Relaxed crystal structures

OsSi (P213), relaxed in HSE06:
{"group": "P2_13", "cell": {"a": 4.74}, "sites": [["Os", "4a", 0.1264, 0.1264, 0.1264], ["Si", "4a", 0.4143, 0.4143, 0.4143]]}

Sr2Sn (Fm-3m), relaxed in HSE06:
{"group": "Fm-3m", "cell": {"a": 8.015}, "sites": [["Sr", "8c", 0.25, 0.25, 0.25], ["Sn", "4a", 0, 0, 0]]}
